Relaxed structures: RaAs3

In RaAs3, one Ra atom in 8 was replaced by K or Cs. All runs used one cell of 32 atoms, in which the atoms and the lattice relaxed.

RaAs3 (C2/m), relaxed in r2SCAN:
{"group": "C2/m", "cell": {"a": 10.498, "b": 7.923, "c": 6.232, "beta": 113.47}, "sites": [["As", "4i", 0.0108, 0.5, 0.8066], ["As", "8j", 0.1398, 0.2388, 0.8247], ["Ra", "4i", 0.163, 0, 0.3409]]}

RaAs3 (C2/m), relaxed in PBEsol:
{"group": "C2/m", "cell": {"a": 10.403, "b": 7.789, "c": 6.092, "beta": 113.89}, "sites": [["As", "4i", 0.0064, 0.5, 0.7985], ["As", "8j", 0.1385, 0.2343, 0.8204], ["Ra", "4i", 0.1641, 0, 0.3389]]}

K substituting for Ra in RaAs3 (C2/m), 1 in 8, relaxed in r2SCAN:
32
Lattice="-2.4678 7.8405 5.776 -2.4678 -7.8405 5.776 10.4469 0 -0.0494" pbc="T T T"
As 4.612 0 1.08
K 0.85 0 1.972
Ra 1.896 -3.843 3.744
Ra 7.164 0 3.723
Ra 1.896 3.843 3.744
As 3.329 0 4.638
As -0.551 -5.941 4.728
As 4.638 -5.775 4.746
As -1.896 -3.902 4.671
As -1.896 3.902 4.671
As 4.638 5.775 4.746
As -0.551 5.941 4.728
As 4.677 -2.043 4.752
As -0.571 -1.845 4.779
As -0.571 1.845 4.779
As 4.677 2.043 4.752
As 6.089 -5.991 6.73
As 0.824 -5.794 6.743
As 0.824 5.794 6.743
As 6.089 5.991 6.73
As 7.4 -3.931 6.843
As 0.86 -2.054 6.767
As 6.084 -1.866 6.756
As 6.084 1.866 6.756
As 0.86 2.054 6.767
As 7.4 3.931 6.843
As 2.203 0 6.871
Ra 3.603 -3.934 7.72
Ra 3.603 3.934 7.72
Ra -1.609 0 7.77
Ra 4.672 0 9.6
As 0.855 0 10.428

K substituting for Ra in RaAs3 (C2/m), 1 in 8, relaxed in PBEsol:
32
Lattice="-2.4449 7.7042 5.6311 -2.4449 -7.7042 5.6311 10.356 0 -0.0456" pbc="T T T"
As 4.607 0 1.097
K 0.864 0 1.909
Ra 1.866 -3.794 3.671
Ra 7.074 0 3.653
Ra 1.866 3.794 3.671
As -1.902 -3.833 4.512
As 3.27 0 4.476
As -1.902 3.833 4.512
As -0.556 -5.878 4.593
As 4.604 -5.64 4.608
As 4.627 -2.043 4.612
As -0.565 -1.774 4.63
As -0.565 1.774 4.63
As 4.627 2.043 4.612
As 4.604 5.64 4.608
As -0.556 5.878 4.593
As 6.042 -5.918 6.592
As 0.829 -5.658 6.595
As 0.855 -2.055 6.618
As 6.033 -1.794 6.609
As 6.033 1.794 6.609
As 0.855 2.055 6.618
As 0.829 5.658 6.595
As 6.042 5.918 6.592
As 7.362 -3.856 6.718
As 2.205 0 6.741
As 7.362 3.856 6.718
Ra 3.589 -3.863 7.518
Ra 3.589 3.863 7.518
Ra -1.578 0 7.559
Ra 4.615 0 9.36
As 0.835 0 10.122

Cs substituting for Ra in RaAs3 (C2/m), 1 in 8, relaxed in r2SCAN:
32
Lattice="-2.4897 7.8516 5.8149 -2.4897 -7.8516 5.8149 10.5268 0 -0.0554" pbc="T T T"
As 4.697 0 1.026
Cs 0.836 0 2.033
Ra 1.907 -3.787 3.755
Ra 7.213 0 3.758
Ra 1.907 3.787 3.755
As -0.529 -5.926 4.741
As 4.644 -5.774 4.707
As -1.924 -3.918 4.737
As 3.391 0 4.725
As -1.924 3.918 4.737
As 4.644 5.774 4.707
As -0.529 5.926 4.741
As 4.733 -2.047 4.817
As 4.733 2.047 4.817
As -0.61 -1.863 4.883
As -0.61 1.863 4.883
As 6.039 -6.002 6.714
As 0.925 -5.768 6.704
As 0.925 5.768 6.704
As 6.039 6.002 6.714
As 0.864 -2.062 6.837
As 6.147 -1.883 6.824
As 6.147 1.883 6.824
As 0.864 2.062 6.837
As 7.419 -3.987 6.888
As 2.206 0 6.937
As 7.419 3.987 6.888
Ra 3.626 -3.919 7.771
Ra -1.623 0 7.835
Ra 3.626 3.919 7.771
Ra 4.707 0 9.68
As 0.853 0 10.44

Cs substituting for Ra in RaAs3 (C2/m), 1 in 8, relaxed in PBEsol:
32
Lattice="-2.4676 7.7047 5.6732 -2.4676 -7.7047 5.6732 10.4336 0 -0.054" pbc="T T T"
As 4.679 0 1.042
Cs 0.847 0 1.958
Ra 1.878 -3.721 3.675
Ra 7.127 0 3.687
Ra 1.878 3.721 3.675
As -0.533 -5.847 4.594
As 4.604 -5.626 4.57
As -1.936 -3.841 4.581
As 3.335 0 4.568
As -1.936 3.841 4.581
As 4.604 5.626 4.57
As -0.533 5.847 4.594
As 4.687 -2.044 4.678
As -0.605 -1.796 4.74
As -0.605 1.796 4.74
As 4.687 2.044 4.678
As 5.989 -5.931 6.577
As 0.917 -5.623 6.559
As 0.917 5.623 6.559
As 5.989 5.931 6.577
As 0.861 -2.061 6.697
As 6.095 -1.813 6.684
As 6.095 1.813 6.684
As 0.861 2.061 6.697
As 7.374 -3.913 6.768
As 2.211 0 6.822
As 7.374 3.913 6.768
Ra 3.612 -3.851 7.571
Ra -1.593 0 7.631
Ra 3.612 3.851 7.571
Ra 4.648 0 9.441
As 0.833 0 10.145
